Relaxed surfaces of KNi4Ge4Sc16Te16 (P-6m2)

Miller indices refer to the conventional cell with roughly a = 8.1 Å, c = 18.8 Å. A slab's termination, or an adsorbate's site, needn't be the most stable one. Unless it was free, the lattice is the bulk crystal's, which may come from another functional.

A (20-21) slab (16 Ge, 4 K, 16 Ni, 64 Sc and 64 Te atoms), relaxed in r2SCAN+rVV10 with the first 70 atoms held:
164
Lattice="8.1484 0 0 4.0742 38.282 0 0 0 30.2294" pbc="T T F"
Ge 2.037 16.973 12.557
Ge 6.112 16.973 12.557
Ge 4.074 36.114 12.557
Ge 8.148 36.114 12.557
Sc 4.074 11.467 12.735
Sc 8.148 11.507 12.729
Sc 6.123 30.611 12.715
Sc 10.173 30.611 12.715
K 4.074 26.435 13.135
Sc 4.074 15.198 13.417
Sc 8.148 15.2 13.421
Sc 6.108 34.338 13.423
Sc 10.189 34.338 13.423
Te 4.074 4.686 13.843
Te 8.148 4.657 13.806
Te 6.138 23.789 13.851
Te 10.159 23.789 13.851
Sc 4.074 18.316 14.002
Sc 8.148 18.313 14.005
Sc 6.108 37.456 14.007
Sc 10.189 37.456 14.007
Te 2.04 13.114 14.229
Te 6.108 13.114 14.229
Te 4.074 32.244 14.225
Te 8.148 32.256 14.223
Sc 2.049 2.903 14.698
Sc 6.099 2.903 14.698
Te 4.074 9.469 14.74
Te 8.148 9.509 14.716
Sc 4.074 22.041 14.719
Sc 8.148 22.005 14.698
Te 6.138 28.641 14.761
Te 10.159 28.641 14.761
Ni 2.037 16.539 14.869
Ni 6.111 16.539 14.869
Ni 4.074 35.68 14.869
Ni 8.148 35.68 14.869
Te 4.074 0.824 15.508
Te 8.148 0.835 15.514
Te 6.108 19.964 15.513
Te 10.189 19.964 15.513
Ge 4.074 16.323 16.025
Ge 8.148 16.323 16.025
Ge 6.112 35.464 16.025
Ge 10.185 35.464 16.025
Sc 2.049 10.82 16.183
Sc 6.099 10.82 16.183
Sc 4.074 29.957 16.203
Sc 8.148 29.998 16.197
K 8.148 6.644 16.603
Sc 2.034 14.546 16.89
Sc 6.115 14.546 16.89
Sc 4.074 33.688 16.885
Sc 8.148 33.69 16.889
Te 2.064 3.998 17.319
Te 6.085 3.998 17.319
Te 8.148 23.148 17.274
Te 4.074 23.176 17.311
Sc 2.034 17.665 17.475
Sc 6.115 17.665 17.475
Sc 4.074 36.807 17.47
Sc 8.148 36.803 17.473
Te 4.074 12.465 17.691
Te 8.148 12.453 17.693
Te 6.108 31.605 17.697
Te 10.189 31.605 17.697
Sc 4.074 2.214 18.166
Sc 8.148 2.249 18.186
Sc 6.099 21.394 18.166
Sc 10.198 21.394 18.166
Te 8.148 11.978 7.402
Te 6.121 30.967 7.381
Te 10.176 30.967 7.381
Te 4.074 10.975 7.632
Sc 2.054 11.942 9.224
Sc 6.094 11.942 9.224
Ge 4.074 17.592 9.181
Ge 8.148 17.589 9.157
Sc 8.148 31.141 9.197
Sc 4.074 31.186 9.159
Ge 6.111 36.741 9.167
Ge 10.186 36.741 9.167
K 4.074 7.795 9.303
Te 8.148 23.319 9.438
Te 2.044 4.905 9.807
Te 6.104 4.905 9.807
Sc 4.074 35 9.948
Sc 8.148 34.998 9.942
Sc 2.024 15.863 9.974
Sc 6.124 15.863 9.974
Te 4.074 24.363 10.138
Sc 6.136 18.927 10.526
Sc 10.16 18.927 10.526
Te 4.074 13.719 10.639
Sc 4.074 38.047 10.558
Sc 8.148 38.047 10.558
Te 6.115 32.906 10.734
Te 10.182 32.906 10.734
Te 8.148 13.748 10.762
Sc 4.074 3.697 11.221
Sc 8.148 3.709 11.179
Sc 6.087 22.822 11.193
Sc 10.21 22.822 11.193
Te 2.014 10.067 11.34
Te 6.134 10.067 11.34
Te 8.148 29.225 11.303
Te 4.074 29.282 11.254
Ni 4.074 17.179 11.489
Ni 8.148 17.173 11.475
Ni 6.111 36.273 11.472
Ni 10.186 36.273 11.472
Te 4.074 20.681 11.919
Te 2.035 1.527 11.958
Te 6.114 1.527 11.958
Te 8.148 20.606 12.054
Ni 4.074 15.829 18.32
Ni 8.148 15.835 18.322
Ni 6.11 34.821 18.29
Ni 10.187 34.821 18.29
Te 8.148 28.165 18.534
Te 2.042 9.038 18.578
Te 6.107 9.038 18.578
Te 4.074 28.129 18.576
Te 2.033 0.149 18.902
Te 6.116 0.149 18.902
Te 4.074 19.294 18.929
Te 8.148 19.3 18.92
Ge 4.074 34.838 19.424
Ge 8.148 34.858 19.418
Ge 2.038 15.786 19.476
Ge 6.111 15.786 19.476
Sc 4.074 10.587 19.804
Sc 8.148 10.583 19.809
Sc 6.085 29.715 19.767
Sc 10.212 29.715 19.767
K 8.148 25.031 20.06
Sc 4.074 13.899 20.204
Sc 8.148 13.897 20.197
Sc 6.282 33.034 20.367
Sc 10.014 33.034 20.367
Sc 5.965 36.157 20.848
Sc 10.331 36.157 20.848
Te 4.074 3.055 20.983
Te 8.148 3.07 20.964
Sc 4.074 16.986 20.951
Sc 8.148 16.983 20.952
Te 6.103 22.292 20.974
Te 10.194 22.292 20.974
Te 2.038 12.092 21.45
Te 6.111 12.092 21.45
Te 8.148 30.996 21.44
Te 4.074 31.268 21.428
Sc 2.042 1.185 21.548
Sc 6.107 1.185 21.548
Ni 2.028 14.75 21.512
Ni 6.12 14.75 21.512
Sc 4.074 20.369 21.534
Sc 8.148 20.372 21.527
Ni 4.074 33.887 21.481
Ni 8.148 34.897 21.67
Te 8.148 37.417 22.514
Te 2.037 18.507 22.551
Te 6.111 18.507 22.551
Te 4.074 37.627 22.597

A (30-31) slab (20 Ge, 5 K, 20 Ni, 80 Sc and 80 Te atoms), relaxed in r2SCAN+rVV10 with the first 99 atoms held:
205
Lattice="8.1484 0 0 4.0742 56.8784 0 0 0 29.723" pbc="T T F"
Ge 2.037 17.646 12.173
Ge 6.112 17.646 12.173
K 4.074 27.126 12.173
Ni 6.111 55.565 12.172
Ni 10.186 55.565 12.172
Sc 6.108 38.18 12.371
Sc 10.189 38.18 12.371
Te 4.074 48.538 12.448
Te 8.148 48.5 12.474
Te 2.04 2.144 12.607
Te 6.108 2.144 12.607
Sc 4.074 12.161 12.686
Sc 8.148 12.201 12.677
Sc 6.123 41.944 12.833
Sc 10.173 41.944 12.833
Te 4.074 32.99 12.906
Te 8.148 33.002 12.904
Te 2.01 24.529 13.049
Te 6.138 24.529 13.049
Sc 4.074 15.927 13.139
Sc 8.148 15.929 13.143
Ni 4.074 36.46 13.34
Ni 8.148 36.46 13.34
Ge 4.074 55.419 13.339
Ge 8.148 55.419 13.34
Sc 4.074 19.075 13.533
Sc 8.148 19.072 13.536
Te 6.138 29.427 13.661
Te 10.159 29.427 13.661
Te 4.074 39.929 13.773
Te 8.148 39.918 13.768
Sc 6.123 49.937 13.832
Sc 10.173 49.937 13.832
Sc 4.074 22.836 14.021
Sc 8.148 22.8 14.002
Te 2.04 13.896 14.076
Te 6.108 13.896 14.076
Te 8.148 5.429 14.17
Te 4.074 5.46 14.205
Sc 6.108 53.699 14.312
Sc 10.189 53.699 14.312
Ni 2.037 17.354 14.507
Ni 6.111 17.354 14.507
Ge 6.112 36.314 14.507
Ge 10.185 36.314 14.507
K 4.074 45.794 14.507
Sc 6.108 56.847 14.705
Sc 10.189 56.847 14.705
Te 4.074 10.289 14.808
Te 8.148 10.328 14.782
Te 2.04 20.812 14.941
Te 6.108 20.812 14.941
Sc 4.074 30.829 15.02
Sc 8.148 30.869 15.011
Sc 2.049 3.733 15.167
Sc 6.099 3.733 15.167
Te 4.074 51.658 15.24
Te 8.148 51.67 15.238
Te 6.138 43.197 15.383
Te 10.159 43.197 15.383
Sc 4.074 34.594 15.473
Sc 8.148 34.597 15.477
Ge 4.074 17.208 15.674
Ge 8.148 17.208 15.673
Ni 4.074 55.127 15.674
Ni 8.148 55.127 15.674
Sc 4.074 37.743 15.867
Sc 8.148 37.739 15.87
Te 6.138 48.095 15.995
Te 10.159 48.095 15.995
Te 4.074 1.707 16.102
Te 8.148 1.718 16.107
Sc 2.049 11.726 16.166
Sc 6.099 11.726 16.166
Sc 8.148 41.467 16.336
Te 6.108 32.564 16.41
Te 10.189 32.564 16.41
Sc 4.074 41.504 16.355
Te 4.074 24.128 16.539
Te 8.148 24.097 16.504
Sc 2.034 15.488 16.646
Sc 6.115 15.488 16.646
K 8.148 7.583 16.841
Ni 6.111 36.022 16.841
Ni 10.185 36.022 16.841
Ge 6.112 54.981 16.841
Ge 10.185 54.981 16.841
Sc 2.034 18.636 17.039
Sc 6.115 18.636 17.039
Te 4.074 28.957 17.143
Te 8.148 28.995 17.116
Te 6.108 39.48 17.275
Te 10.189 39.48 17.275
Sc 8.148 49.536 17.345
Sc 4.074 49.496 17.354
Sc 2.049 22.401 17.501
Sc 6.099 22.401 17.501
Te 8.148 13.447 17.574
Te 4.074 13.459 17.572
Te 8.148 12.3 7.338
Te 4.074 11.318 7.64
Te 6.117 50.03 8.477
Te 10.18 50.03 8.477
Te 8.148 23.661 8.643
Ge 8.148 18.048 8.739
Ge 4.074 18.056 8.764
Sc 2.055 12.407 9.154
Sc 6.094 12.407 9.154
Te 4.074 24.838 9.299
K 4.074 8.247 9.526
Te 8.148 31.28 9.624
Sc 2.027 16.379 9.666
Sc 6.122 16.379 9.666
Ge 6.111 55.868 9.857
Ge 10.186 55.868 9.857
Sc 2.008 19.473 10.018
Sc 6.141 19.473 10.018
Te 4.074 30.112 9.954
Te 2.046 5.322 10.163
Te 6.103 5.322 10.163
Sc 4.074 50.332 10.247
Sc 8.148 50.306 10.276
Te 4.074 14.273 10.453
Sc 2.061 23.379 10.459
Sc 6.088 23.379 10.459
Te 8.148 14.312 10.572
Sc 4.074 54.177 10.789
Sc 8.148 54.174 10.787
Ge 4.074 36.781 11.034
Ge 8.148 36.795 11.033
Te 8.148 42.336 11.001
Ni 4.074 17.792 11.094
Ni 8.148 17.783 11.08
Sc 4.074 0.349 11.203
Sc 8.148 0.35 11.207
Te 4.074 21.298 11.313
Te 2.014 10.672 11.385
Te 6.134 10.672 11.385
Te 8.148 21.232 11.465
Sc 6.088 31.2 11.457
Sc 10.209 31.2 11.457
Sc 8.148 4.253 11.635
Sc 4.074 4.247 11.679
Te 4.074 43.36 11.666
Te 6.112 52.127 11.726
Te 10.185 52.127 11.726
Sc 6.134 35.097 11.965
Sc 10.162 35.097 11.965
Sc 4.074 53.207 17.779
Sc 8.148 53.218 17.796
Te 2.041 4.715 17.983
Te 6.108 4.715 17.983
Ni 4.074 16.843 17.992
Ni 8.148 16.861 17.996
Ge 4.074 35.708 17.973
Ge 8.148 35.712 17.974
Sc 4.074 56.464 18.073
Sc 8.148 56.467 18.072
Te 4.074 20.352 18.391
Te 8.148 20.357 18.382
Sc 6.092 30.598 18.386
Sc 10.204 30.598 18.386
Sc 4.074 2.863 18.685
Sc 8.148 2.864 18.689
Te 2.041 10.09 18.668
Te 6.108 10.09 18.668
Te 6.107 51.153 18.775
Te 10.189 51.153 18.775
Sc 6.112 34.083 18.997
Sc 10.185 34.083 18.997
Ni 6.126 55.269 19.095
Ni 10.171 55.269 19.095
Ge 2.039 16.883 19.15
Ge 6.11 16.883 19.15
K 8.148 26.138 19.16
Sc 6.11 37.301 19.196
Sc 10.187 37.301 19.196
Te 4.074 42.417 19.164
Te 8.148 42.41 19.169
Te 2.038 0.948 19.808
Te 6.111 0.948 19.808
Sc 4.074 11.719 19.792
Sc 8.148 11.714 19.8
Sc 6.114 40.59 19.873
Sc 10.183 40.59 19.873
Sc 4.074 15.044 19.998
Sc 8.148 15.041 19.984
Te 4.074 32.065 19.971
Te 8.148 32.052 19.956
Te 2.046 23.471 20.25
Te 6.103 23.471 20.25
Ni 4.074 36.117 20.218
Ni 8.148 36.114 20.219
Sc 4.074 18.174 20.544
Sc 8.148 18.165 20.554
Sc 4.074 21.585 20.926
Sc 8.148 21.585 20.918
Te 4.074 38.635 20.96
Te 8.148 38.632 20.955
Ni 2.014 15.974 21.246
Ni 6.135 15.974 21.246
Te 2.037 13.315 21.347
Te 6.111 13.315 21.347
Te 2.038 19.787 22.054
Te 6.11 19.787 22.054

A (21-30) slab (16 Ge, 4 K, 16 Ni, 64 Sc and 64 Te atoms), relaxed in r2SCAN+rVV10 with the first 68 atoms held:
164
Lattice="18.813 0 0 0 21.5587 0 0 0 27.5625" pbc="T T F"
Ni 0 0.77 11.781
Te 3.485 0.766 11.782
Te 15.328 0.766 11.782
Ni 0 11.549 11.781
Te 3.485 11.551 11.777
Te 15.328 11.551 11.777
Ge 0 9.24 12.226
Te 6.938 9.26 12.249
Te 11.875 9.26 12.249
Ge 0 20.019 12.225
Te 6.973 20.019 12.225
Te 11.84 20.019 12.225
Sc 1.586 6.931 12.666
Sc 5.379 6.925 12.683
Sc 13.434 6.925 12.683
Sc 17.227 6.931 12.666
Sc 1.586 17.705 12.671
Sc 5.379 17.723 12.667
Sc 13.434 17.723 12.667
Sc 17.227 17.705 12.671
Ni 0 4.62 13.114
Te 3.485 4.622 13.117
Te 15.328 4.622 13.117
Ni 0 15.399 13.114
Te 3.496 15.399 13.114
K 9.406 15.399 13.114
Te 15.317 15.399 13.114
Te 6.938 2.32 13.53
Te 11.875 2.32 13.53
Ge 0 2.31 13.559
Ge 0 13.089 13.559
Te 6.938 13.059 13.565
Te 11.875 13.059 13.565
Sc 1.586 0.002 14.006
Sc 17.227 0.002 14.006
Sc 1.584 10.779 14.003
Sc 5.341 10.779 14.003
Sc 13.472 10.779 14.003
Sc 17.229 10.779 14.003
Sc 5.379 21.55 13.993
Sc 13.434 21.55 13.993
Ni 0 8.47 14.448
Te 3.485 8.466 14.449
Te 15.328 8.466 14.449
Ni 0 19.249 14.448
Te 3.485 19.25 14.444
Te 15.328 19.25 14.444
Ge 0 6.16 14.893
Te 6.973 6.16 14.893
Te 11.84 6.16 14.893
Ge 0 16.939 14.893
Te 6.938 16.959 14.916
Te 11.875 16.959 14.916
Sc 1.586 3.846 15.338
Sc 17.227 3.846 15.338
Sc 5.379 3.864 15.334
Sc 13.434 3.864 15.334
Sc 1.586 14.63 15.334
Sc 17.227 14.63 15.334
Sc 5.379 14.625 15.35
Sc 13.434 14.625 15.35
Ni 0 1.54 15.782
Te 3.496 1.54 15.782
K 9.406 1.54 15.782
Te 15.317 1.54 15.782
Ni 0 12.319 15.781
Te 3.485 12.322 15.784
Te 15.328 12.322 15.784
Te 6.337 19.24 7.806
Te 12.476 19.24 7.806
Ge 0 19.198 8.286
Te 3.414 14.81 8.898
Te 15.399 14.81 8.898
Sc 5.264 17.009 8.936
Sc 13.549 17.009 8.936
Sc 1.558 17.078 8.968
Sc 17.255 17.078 8.968
Te 6.406 1.655 9.126
Te 12.407 1.655 9.126
Te 6.425 12.126 9.138
Te 12.388 12.126 9.138
K 9.406 21.08 9.089
Ni 0 14.539 9.324
Ge 0 12.186 9.481
Ge 0 1.59 9.558
Sc 5.463 20.801 9.986
Sc 13.349 20.801 9.986
Sc 1.493 20.881 10.003
Sc 17.32 20.881 10.003
Sc 5.254 9.942 10.233
Sc 13.559 9.942 10.233
Sc 1.551 10.034 10.213
Sc 17.262 10.034 10.213
Te 3.38 7.787 10.254
Te 15.433 7.787 10.254
Te 3.497 18.612 10.486
Te 15.316 18.612 10.486
Te 6.59 5.493 10.628
Te 12.223 5.493 10.628
Ni 0 7.658 10.612
Ni 0 18.468 10.563
Te 6.998 16.132 10.839
Te 11.815 16.132 10.839
Ge 0 5.343 10.893
Ge 0 16.174 10.972
Sc 5.377 13.759 11.126
Sc 13.435 13.759 11.126
Sc 1.591 13.848 11.213
Sc 17.222 13.848 11.213
Sc 5.478 3.087 11.309
Sc 13.335 3.087 11.309
Sc 1.527 3.062 11.357
Sc 17.286 3.062 11.357
K 9.406 6.468 12.319
Te 7.044 20.635 16.197
Te 11.769 20.635 16.197
Ge 0 20.757 16.154
Te 6.853 9.919 16.347
Te 11.96 9.919 16.347
Ge 0 9.974 16.262
Sc 1.633 7.686 16.58
Sc 5.153 7.66 16.584
Sc 13.66 7.66 16.584
Sc 17.18 7.686 16.58
Sc 1.6 18.506 16.77
Sc 17.213 18.506 16.77
Sc 5.398 18.432 16.931
Sc 13.415 18.432 16.931
Ni 0 5.178 16.97
Te 3.43 5.415 17.135
Te 15.383 5.415 17.135
Ni 0 16.103 17.053
Te 3.504 16.172 17.085
Te 15.309 16.172 17.085
Ge 0 13.788 17.519
Te 6.991 13.622 17.574
Te 11.822 13.622 17.574
Sc 5.366 0.629 17.702
Sc 13.447 0.629 17.702
Sc 1.567 0.687 17.733
Sc 17.246 0.687 17.733
Ge 0 2.947 17.67
Te 6.632 3.021 17.769
Te 12.181 3.021 17.769
Sc 5.122 11.458 17.927
Sc 13.691 11.458 17.927
Sc 1.681 11.55 17.944
Sc 17.132 11.55 17.944
Ni 0 19.79 18.291
Te 3.409 9.173 18.531
Te 15.404 9.173 18.531
Ni 0 9.982 18.633
Te 3.462 20.19 18.601
Te 15.351 20.19 18.601
Ge 0 17.523 18.984
Sc 5.321 15.175 19.054
Sc 13.492 15.175 19.054
Sc 1.582 15.283 19.059
Sc 17.231 15.283 19.059
Te 6.496 17.593 19.342
Te 12.317 17.593 19.342
Ni 0 12.488 19.455
Te 3.452 13.153 19.931
Te 15.361 13.153 19.931

A (20-21) slab (16 Ge, 4 K, 16 Ni, 64 Sc and 64 Te atoms), relaxed in r2SCAN+rVV10 with the first 78 atoms held:
164
Lattice="8.1484 0 0 4.0742 38.282 0 0 0 30.7409" pbc="T T F"
Ge 2.037 16.973 12.557
Ge 6.112 16.973 12.557
Ge 4.074 36.114 12.557
Ge 8.148 36.114 12.557
Sc 4.074 11.467 12.735
Sc 8.148 11.507 12.729
Sc 6.123 30.611 12.715
Sc 10.173 30.611 12.715
K 4.074 26.435 13.135
Sc 4.074 15.198 13.417
Sc 8.148 15.2 13.421
Sc 6.108 34.338 13.423
Sc 10.189 34.338 13.423
Te 4.074 4.686 13.843
Te 8.148 4.657 13.806
Te 6.138 23.789 13.851
Te 10.159 23.789 13.851
Sc 4.074 18.316 14.002
Sc 8.148 18.313 14.005
Sc 6.108 37.456 14.007
Sc 10.189 37.456 14.007
Te 2.04 13.114 14.229
Te 6.108 13.114 14.229
Te 4.074 32.244 14.225
Te 8.148 32.256 14.223
Sc 2.049 2.903 14.698
Sc 6.099 2.903 14.698
Te 4.074 9.469 14.74
Te 8.148 9.509 14.716
Sc 4.074 22.041 14.719
Sc 8.148 22.005 14.698
Te 6.138 28.641 14.761
Te 10.159 28.641 14.761
Ni 2.037 16.539 14.869
Ni 6.111 16.539 14.869
Ni 4.074 35.68 14.869
Ni 8.148 35.68 14.869
Te 4.074 0.824 15.508
Te 8.148 0.835 15.514
Te 6.108 19.964 15.513
Te 10.189 19.964 15.513
Ge 4.074 16.323 16.025
Ge 8.148 16.323 16.025
Ge 6.112 35.464 16.025
Ge 10.185 35.464 16.025
Sc 2.049 10.82 16.183
Sc 6.099 10.82 16.183
Sc 4.074 29.957 16.203
Sc 8.148 29.998 16.197
K 8.148 6.644 16.603
Sc 2.034 14.546 16.89
Sc 6.115 14.546 16.89
Sc 4.074 33.688 16.885
Sc 8.148 33.69 16.889
Te 2.064 3.998 17.319
Te 6.085 3.998 17.319
Te 8.148 23.148 17.274
Te 4.074 23.176 17.311
Sc 2.034 17.665 17.475
Sc 6.115 17.665 17.475
Sc 4.074 36.807 17.47
Sc 8.148 36.803 17.473
Te 4.074 12.465 17.691
Te 8.148 12.453 17.693
Te 6.108 31.605 17.697
Te 10.189 31.605 17.697
Sc 4.074 2.214 18.166
Sc 8.148 2.249 18.186
Te 2.064 8.85 18.229
Te 6.085 8.85 18.229
Sc 6.099 21.394 18.166
Sc 10.198 21.394 18.166
Te 4.074 27.959 18.208
Te 8.148 27.999 18.184
Ni 4.074 15.889 18.337
Ni 8.148 15.889 18.337
Ni 6.111 35.03 18.337
Ni 10.185 35.03 18.337
Te 8.148 12.118 7.339
Te 6.12 30.928 7.358
Te 10.177 30.928 7.358
Te 4.074 11.052 7.578
Ni 4.074 36.916 8.294
Ni 8.148 36.927 8.295
Sc 4.074 31.19 9.13
Ge 6.111 36.76 9.127
Ge 10.185 36.76 9.127
Sc 2.049 12.006 9.17
Sc 6.099 12.006 9.17
Sc 8.148 31.15 9.166
K 4.074 7.828 9.334
Te 8.148 23.257 9.413
Te 2.045 4.924 9.799
Te 6.103 4.924 9.799
Sc 4.074 34.99 10.029
Sc 8.148 34.989 10.026
Te 4.074 24.327 10.103
Sc 2.065 15.843 10.193
Sc 6.084 15.843 10.193
Te 4.074 13.745 10.623
Sc 4.074 38.055 10.617
Sc 8.148 38.056 10.617
Te 8.148 13.818 10.749
Te 6.113 32.911 10.71
Te 10.183 32.911 10.71
Sc 6.18 18.889 10.761
Sc 10.116 18.889 10.761
Sc 4.074 3.713 11.215
Sc 8.148 3.727 11.173
Ni 8.148 17.184 11.17
Ni 4.074 17.283 11.197
Sc 6.084 22.815 11.191
Sc 10.212 22.815 11.191
Te 4.074 29.297 11.235
Te 2.01 10.127 11.273
Te 6.139 10.127 11.273
Te 8.148 29.246 11.278
Ni 6.111 36.305 11.419
Ni 10.186 36.305 11.419
Te 2.034 1.538 11.943
Te 6.114 1.538 11.943
Te 4.074 20.641 11.892
Te 8.148 20.604 12.066
Te 2.033 0.17 18.869
Te 6.116 0.17 18.869
Te 4.074 19.316 18.914
Te 8.148 19.324 18.905
Ge 2.037 15.651 19.498
Ge 6.112 15.651 19.498
Sc 8.148 10.35 19.575
Sc 4.074 10.369 19.592
Sc 6.09 29.519 19.553
Sc 10.207 29.519 19.553
Ge 4.074 34.739 19.578
Ge 8.148 34.74 19.579
K 8.148 25.076 20.025
Sc 6.114 32.907 20.213
Sc 10.182 32.907 20.213
Sc 4.074 13.793 20.377
Sc 8.148 13.791 20.373
Sc 6.11 36.256 20.772
Sc 10.187 36.256 20.772
Te 4.074 3.147 20.911
Te 8.148 3.156 20.928
Sc 8.148 17.077 20.95
Te 6.094 22.438 20.889
Te 10.203 22.438 20.889
Sc 4.074 17.073 20.956
Te 2.033 11.676 21.183
Te 6.115 11.676 21.183
Te 4.074 30.943 21.182
Te 8.148 30.927 21.171
Sc 2.04 1.269 21.488
Sc 6.109 1.269 21.488
Sc 4.074 20.5 21.496
Sc 8.148 20.513 21.485
Ni 2.037 15.265 21.825
Ni 6.111 15.265 21.825
Te 4.074 37.62 22.437
Te 8.148 37.617 22.437
Te 2.035 18.715 22.5
Te 6.114 18.715 22.5
Ge 4.074 15.05 22.786
Ge 8.148 15.052 22.783
